Relaxed structures from a DFT study of interstitial H near the interface of Al2O3 on Si(001)

They can include metastable forms and reference structures, such as a clean host or a free molecule. Learned potentials proposed many of the starting structures, and made any amorphous part.

A periodic cell (Al108H9O186Si208, net moment 1 μB), relaxed in HSE06:
511
Lattice="10.8885 10.8885 0 -10.8885 10.8885 0 0.0498 0.3116 31.9149" pbc="T T T"
O 1.426 4.239 0.078
O -6.864 7.107 0.139
O 4.041 7.1 0.108
O 1.443 15.119 0.09
Si -2.739 13.349 0.155
H -2.521 14.815 0.257
Si 0.218 5.297 0.536
Si -5.785 5.939 0.538
Si 5.091 5.909 0.529
Si -4.907 10.435 0.499
Si 6.009 10.423 0.506
Si -2.52 2.592 0.557
Si 0.241 16.167 0.566
Si -0.202 0.459 0.695
Si 2.542 3.191 0.722
Si 3.034 8.247 0.714
Si -3.16 8.797 0.662
Si 7.741 8.77 0.669
Si -0.237 11.415 0.68
Si 2.558 14.072 0.729
Si -7.856 8.26 0.75
Si -4.09 6.998 1.847
Si 1.371 6.969 1.808
Si 6.807 6.962 1.835
Si 6.875 12.228 1.844
Si -4.022 12.287 1.797
Si 1.38 17.852 1.826
Si -1.337 4.18 1.891
Si -1.4 9.749 1.882
Si 9.492 9.714 1.909
Si 1.418 1.557 1.985
Si 4.083 4.359 1.995
Si -6.581 9.685 2.021
Si 4.31 9.667 2.002
Si 1.419 12.454 1.992
Si 4.115 15.237 1.986
Si -1.123 15.17 2.167
Si -5.369 13.761 3.148
Si -2.69 5.615 3.174
Si 0.035 8.349 3.168
Si 2.847 11.046 3.239
Si 5.527 13.737 3.159
Si -2.682 16.523 3.23
Si 0.038 19.215 3.193
Si -0.002 2.873 3.338
Si 2.694 5.68 3.324
Si -8.046 11.057 3.252
Si -2.676 11.095 3.325
Si 2.72 16.554 3.325
Si -5.339 8.289 3.39
Si 5.55 8.262 3.375
Si 8.206 11.04 3.367
Si 0.105 13.736 3.465
Si -4.027 4.231 4.552
Si -1.328 6.987 4.557
Si -9.464 9.686 4.566
Si 1.425 9.686 4.559
Si -6.723 12.449 4.598
Si 4.165 12.437 4.602
Si -4.031 15.12 4.563
Si -1.323 17.886 4.605
Si -1.324 1.516 4.7
Si 1.377 4.264 4.653
Si -6.773 6.973 4.685
Si 4.107 6.97 4.682
Si 6.884 9.647 4.713
Si -3.994 9.691 4.69
Si -1.319 12.4 4.723
Si 1.455 15.16 4.727
Si 0.079 0.142 5.976
Si -2.692 2.911 5.993
Si 2.779 2.896 5.969
Si -5.383 5.576 5.961
Si 0.021 5.64 5.976
Si 5.496 5.577 5.964
Si -2.633 8.322 6.005
Si 8.254 8.318 6.046
Si -8.131 8.351 5.995
Si 2.755 8.353 5.991
Si 0.084 11.02 5.985
Si -5.391 11.073 5.992
Si 5.496 11.059 5.993
Si -2.691 13.802 6.003
Si 2.826 13.773 6.02
Si 0.036 16.524 5.997
Si 1.426 1.517 7.333
Si 4.139 4.242 7.333
Si -1.322 4.268 7.345
Si 6.855 6.94 7.344
Si -4.026 6.95 7.328
Si 1.404 6.981 7.345
Si -6.763 9.705 7.345
Si 4.121 9.702 7.349
Si 1.429 12.401 7.343
Si -1.268 9.678 7.354
Si 9.62 9.696 7.363
Si -4.033 12.425 7.364
Si 6.857 12.422 7.359
Si 4.174 15.132 7.36
Si -1.317 15.154 7.354
Si 1.411 17.874 7.359
Si 0.046 2.882 8.687
Si -2.669 5.615 8.716
Si 2.786 5.608 8.687
Si -5.391 8.325 8.686
Si 0.068 8.337 8.724
Si 5.494 8.324 8.691
Si -8.122 11.048 8.714
Si 2.768 11.043 8.722
Si -2.64 11.05 8.695
Si 8.247 11.058 8.703
Si -5.404 13.788 8.708
Si 0.048 13.765 8.693
Si 5.506 13.784 8.724
Si -2.67 16.498 8.724
Si 2.795 16.495 8.693
Si 0.068 19.233 8.727
Si 1.416 4.245 10.032
Si -4.006 9.681 10.039
Si 6.88 9.682 10.04
Si -6.757 12.413 10.042
Si 4.135 12.412 10.045
Si 1.419 15.132 10.034
Si -1.302 1.528 10.09
Si -4.017 4.248 10.076
Si -6.736 6.959 10.069
Si -1.309 6.995 10.058
Si 4.147 6.956 10.067
Si -9.477 9.695 10.099
Si 1.41 9.689 10.1
Si -1.303 12.409 10.089
Si -4.029 15.132 10.069
Si -1.31 17.886 10.058
Si -2.692 2.877 11.447
Si 2.756 2.863 11.391
Si -5.34 5.626 11.444
Si 0.06 5.626 11.372
Si -8.11 8.31 11.424
Si -2.663 8.335 11.443
Si 2.777 8.307 11.425
Si 8.223 8.336 11.444
Si -5.352 11.078 11.365
Si 5.536 11.077 11.369
Si 2.757 13.748 11.393
Si -2.698 13.761 11.439
Si -5.341 16.515 11.441
Si 0.06 16.515 11.37
Si 0.043 0.157 11.477
Si 0.043 11.042 11.478
Si -1.331 4.306 12.708
Si -6.689 9.7 12.672
Si 4.199 9.697 12.674
Si -6.713 15.081 12.691
Si 4.174 15.08 12.693
Si -1.333 15.192 12.703
Si 1.416 1.533 12.813
Si 1.396 6.946 12.781
Si 9.534 9.698 12.85
Si -4.046 12.388 12.832
Si 1.417 12.417 12.815
Si 6.844 12.388 12.833
Si 1.395 17.835 12.78
Si -3.972 6.977 12.854
Si -1.352 9.697 12.851
Si -3.974 17.864 12.853
Si 2.837 5.531 14.007
Si 2.834 16.418 14.008
Si -0.038 2.953 14.059
Si -5.349 8.432 14.102
Si 5.538 8.43 14.106
Si -8.016 11.005 14.059
Si 2.872 10.999 14.063
Si -0.036 13.842 14.057
Si -2.597 5.582 14.225
Si 0.003 8.287 14.163
Si -5.425 13.77 14.166
Si 5.461 13.766 14.166
Si -2.596 16.47 14.223
Si 0 19.175 14.161
Si 8.16 11.049 14.273
Si -2.725 11.052 14.269
Si -6.723 6.976 15.257
Si 4.166 6.976 15.264
Si 1.455 4.2 15.353
Si -9.433 9.678 15.353
Si 1.458 9.673 15.363
Si 1.453 15.086 15.361
Si -1.383 1.666 15.517
Si -1.379 12.555 15.515
Si -4.035 15.097 15.527
Si 6.848 15.094 15.525
Si -6.778 12.382 15.552
Si 4.112 12.374 15.554
Si -1.276 6.953 15.676
Si -4.105 9.7 15.703
Si 6.782 9.694 15.71
Si -1.277 17.84 15.679
Si 0.476 0.61 16.391
Si 0.477 11.497 16.395
Si 2.16 2.296 16.556
Si -5.177 5.914 16.638
Si 5.714 5.912 16.642
Si 2.685 8.134 16.623
Si 2.166 13.18 16.561
Si 2.683 19.029 16.608
Si 0.527 5.807 16.75
Si 0.529 16.7 16.757
Si -2.901 8.117 17.015
Si -2.917 13.626 17.041
Si 7.959 13.62 17.037
Si -2.9 19.002 17.025
Si -5.278 11.336 17.074
Si 5.605 11.326 17.087
O 1.579 17.913 17.138
O 1.579 7.016 17.154
O -4.026 6.93 17.265
O -4.024 17.813 17.283
O -3.908 12.283 17.498
O 6.976 12.274 17.502
H 0.168 0.325 17.823
H 4.936 5.351 17.762
O -7.3 8.722 17.795
O 3.596 8.711 17.809
H 0.163 11.208 17.823
H 4.942 16.248 17.768
O 2.153 2.364 18.219
O 0.435 5.038 18.193
O 2.184 13.248 18.224
O 0.446 15.943 18.209
O -2.361 8.761 18.387
O 8.533 8.764 18.392
O -2.608 3.35 18.466
O -2.587 14.237 18.473
O -5.682 11.277 18.705
O 5.208 11.264 18.722
Al 1.061 14.516 19.248
Al 1.057 3.623 19.251
O -9.406 10.029 19.291
O 1.485 10.036 19.288
Al -9.284 11.738 19.277
Al 1.621 11.743 19.282
Al -7.168 8.263 19.449
Al -3.856 11.783 19.394
Al 7.034 11.776 19.402
Al 3.737 8.264 19.466
O 2.494 4.671 19.594
O -5.472 7.602 19.612
O 5.436 7.607 19.63
O -2.101 11.495 19.601
O 8.789 11.499 19.608
O 2.495 15.549 19.616
O 0.353 2.043 19.724
Al 1.156 6.051 19.728
O 0.351 12.938 19.685
O -2.989 5.613 19.842
O -5.472 15.6 19.817
O 5.4 15.575 19.829
Al 1.155 16.931 19.764
Al -2.245 9.639 19.926
Al 8.655 9.634 19.936
O -2.959 16.496 19.873
Al -4.65 6.142 20.047
O 2.242 7.476 19.995
O 2.241 18.358 19.997
Al -3.267 3.772 20.133
O -0.207 7.205 20.067
Al -3.239 14.66 20.146
Al -4.618 17.04 20.059
O -0.199 18.092 20.113
Al 0.853 8.777 20.347
O -3.987 10.171 20.292
O 6.918 10.164 20.306
O -4.298 13.187 20.304
O 6.576 13.177 20.308
Al -6.439 11.101 20.381
Al 4.464 11.102 20.415
Al 0.852 19.667 20.363
O -7.978 11.948 20.47
O 2.912 11.937 20.498
Al 3.907 4.437 20.564
O 0.27 4.686 20.557
Al -1.048 12.479 20.627
Al 3.899 15.297 20.593
O 0.267 15.557 20.574
Al -1.063 1.593 20.651
Al -1.788 6.647 20.664
O -6.606 9.411 20.669
O 4.297 9.408 20.697
Al -1.763 17.514 20.726
O -0.725 9.611 20.808
O -0.717 20.528 20.822
Al -4.873 8.726 20.949
Al 6.039 8.724 20.97
O -1.831 3.135 21.141
O -2.828 8.112 21.066
O -2.808 18.993 21.09
O -1.813 14.005 21.166
O -6.738 13.93 21.601
O 4.137 13.904 21.645
O -4.784 6.591 21.793
O 6.131 6.594 21.809
O -5.672 11.623 21.899
O 5.253 11.607 21.93
O 3.419 5.503 21.998
O -0.266 11.8 22.035
Al -8.038 12.79 22.03
O 6.929 14.936 22.046
O 3.407 16.364 22.021
O -0.332 0.934 22.111
Al -0.478 4.5 22.114
O 1.378 9.184 22.112
Al 2.811 12.776 22.057
Al -5.034 13.382 22.051
Al 5.862 13.374 22.067
O -3.951 14.929 22.057
Al -0.451 15.3 22.147
O 1.371 20.068 22.115
O -1.825 5.721 22.199
O -1.8 16.559 22.245
O 1.558 3.124 22.335
O 1.532 13.985 22.386
Al -0.236 10.019 22.51
Al -0.241 20.902 22.542
O -4.698 9.129 22.715
O 6.25 9.133 22.74
Al 4.67 6.455 22.759
Al 4.653 17.34 22.758
Al -2.551 3.126 22.946
Al 2.167 4.662 22.948
Al -2.694 8.43 22.872
Al 8.2 8.431 22.903
Al -4.247 10.92 22.905
Al 6.702 10.927 22.93
O -3.54 12.547 22.909
O 7.388 12.556 22.903
O 0.719 5.633 23.023
Al -2.564 13.987 22.973
Al 2.175 15.511 22.99
Al -3.675 5.569 23.086
Al -3.66 16.444 23.108
O 0.718 16.464 23.061
O -0.902 8.305 23.187
O -2.568 10.198 23.241
O -0.901 19.151 23.165
O -6.925 7.942 23.262
O 4.004 7.959 23.257
O 8.385 10.202 23.296
O -8.737 11.798 23.283
O 2.172 11.753 23.323
Al 0.48 1.922 23.421
O -0.799 3.237 23.392
Al 2.443 8.758 23.405
O -0.818 14.026 23.442
Al 2.399 19.613 23.421
Al 0.428 12.665 23.513
Al 0.02 7 23.948
O -3.248 7.141 23.944
O -5.652 13.586 23.947
Al 0.003 17.85 23.943
O 5.309 13.61 23.975
O -5.406 16.425 23.99
O 5.485 16.444 23.991
O -3.235 18.017 23.977
O -0.151 10.804 24.233
O -2.922 4.35 24.288
Al -5.944 9.162 24.265
Al 4.998 9.167 24.283
O -2.927 15.217 24.312
O -0.042 21.556 24.292
O 2.953 4.138 24.414
O -5.21 10.809 24.471
O 5.755 10.814 24.505
O 2.989 15.017 24.455
O 1.477 7.836 24.574
O 1.452 18.683 24.591
O -7.742 9.746 24.699
O 3.223 9.75 24.707
Al -6.171 15.065 24.686
Al 4.758 15.078 24.712
Al -1.761 10.43 24.811
Al 9.203 10.418 24.875
Al -8.889 11.284 25.028
Al 2.17 11.311 25.079
Al -5.92 12.27 25.052
Al 5.101 12.299 25.092
O 0.971 2.074 25.224
O -0.622 6.142 25.348
O 1.062 12.916 25.295
O -0.632 17.033 25.361
Al -2.014 5.059 25.579
Al -3.507 7.667 25.631
O -5.196 8.283 25.634
O -7.546 12.426 25.648
Al -2.009 15.935 25.593
Al 7.405 7.651 25.672
O 5.716 8.273 25.653
O -2.33 9.002 25.686
O 8.578 8.999 25.73
O 3.467 12.441 25.675
Al 2.281 3.123 25.816
Al 2.347 14.005 25.856
O -2.378 11.431 26.138
Al 2.007 8.415 26.204
O 8.585 11.446 26.205
Al 1.967 19.305 26.216
O -3.166 6.092 26.429
O 1.464 10.2 26.436
O -9.475 10.194 26.475
O -5.106 12.831 26.527
O -6.43 15.197 26.456
O 4.519 15.216 26.488
O -3.151 16.957 26.469
O 1.831 4.874 26.575
O 5.892 12.874 26.576
O 1.868 15.754 26.641
O -1.03 4.213 26.806
O 3.472 7.408 26.756
O -0.959 15.105 26.776
O 3.454 18.314 26.76
Al 0.269 5.734 26.917
Al 0.282 16.608 26.919
Al 3.384 5.672 27.05
Al -3.587 12.224 27.083
Al 3.435 16.582 27.074
O 0.8 7.507 27.186
Al 7.375 12.221 27.184
O 0.769 18.382 27.209
Al -2.668 9.754 27.332
Al -5.703 8.111 27.411
Al 5.194 8.089 27.428
Al 8.23 9.716 27.38
Al -6.217 13.711 27.643
O -3.648 8.283 27.662
O 7.241 8.253 27.68
Al 0.426 10.838 27.736
O -8.181 13.734 27.705
O 2.784 13.743 27.713
Al 4.753 13.735 27.692
Al -10.493 10.82 27.788
O -0.953 9.718 27.916
O -2.932 13.587 27.913
Al -1.208 13.835 27.914
Al -1.214 2.966 27.991
O -0.965 20.575 28.005
O -5.242 6.529 28.243
Al -3.273 6.583 28.152
O -3.841 10.899 28.197
O 7.058 10.857 28.224
O 7.968 13.511 28.177
Al -3.291 17.439 28.199
O -0.271 1.505 28.338
O 5.654 6.522 28.282
O -0.269 12.389 28.292
O -6.197 9.424 28.369
O 4.693 9.405 28.387
O -1.455 6.884 28.525
Al -0.258 8.136 28.47
Al -0.266 18.979 28.531
O -1.501 17.759 28.624
O 0.501 5.215 28.677
O 0.484 16.112 28.7
Al 1.894 4.174 28.809
O 3.312 5.247 28.825
O -6.482 12.227 28.783
O 4.444 12.227 28.798
Al 1.903 15.094 28.765
O 3.334 16.15 28.843
O 1.795 10.953 28.947
O -5.317 14.646 28.871
O -9.107 10.92 28.968
Al -8.206 12.41 28.952
Al 2.714 12.435 28.955
O 5.62 14.657 28.967
Al -5.436 10.749 29.124
Al 5.46 10.731 29.134
O -2.926 5.219 29.276
Al -3.629 14.417 29.341
O -2.971 16.037 29.313
Al 4.995 5.357 29.41
Al 5.014 16.28 29.42
Al 7.306 14.514 29.53
Al -1.078 5.405 29.615
O -1.045 14.356 29.616
Al -1.107 16.247 29.645
O -0.994 3.503 29.677
O 1.631 13.613 29.834
O 1.64 2.697 29.876
O 0.527 8.635 29.87
O 0.559 19.455 29.915
Al -0.036 12.972 30.127
Al -0.037 2.075 30.18
Al -9.504 9.931 30.411
Al 1.377 9.97 30.395
O -3.493 13.394 30.707
O -5.243 10.835 30.853
O 5.719 10.893 30.851
O 0.387 11.374 31.046
O -5.407 16.386 31.045
O 5.521 16.475 31.036
O -10.506 11.325 31.05
O -0.6 6.002 31.167
H -2.681 8.729 31.199
H 8.226 8.714 31.204
O 7.542 14.064 31.163
O -0.639 16.798 31.222
O 2.589 9.61 31.516
O -8.301 9.622 31.553
H 3.379 13.732 31.55
H -7.497 13.763 31.552
O -1.098 2.006 31.899
O -1.124 12.958 31.863
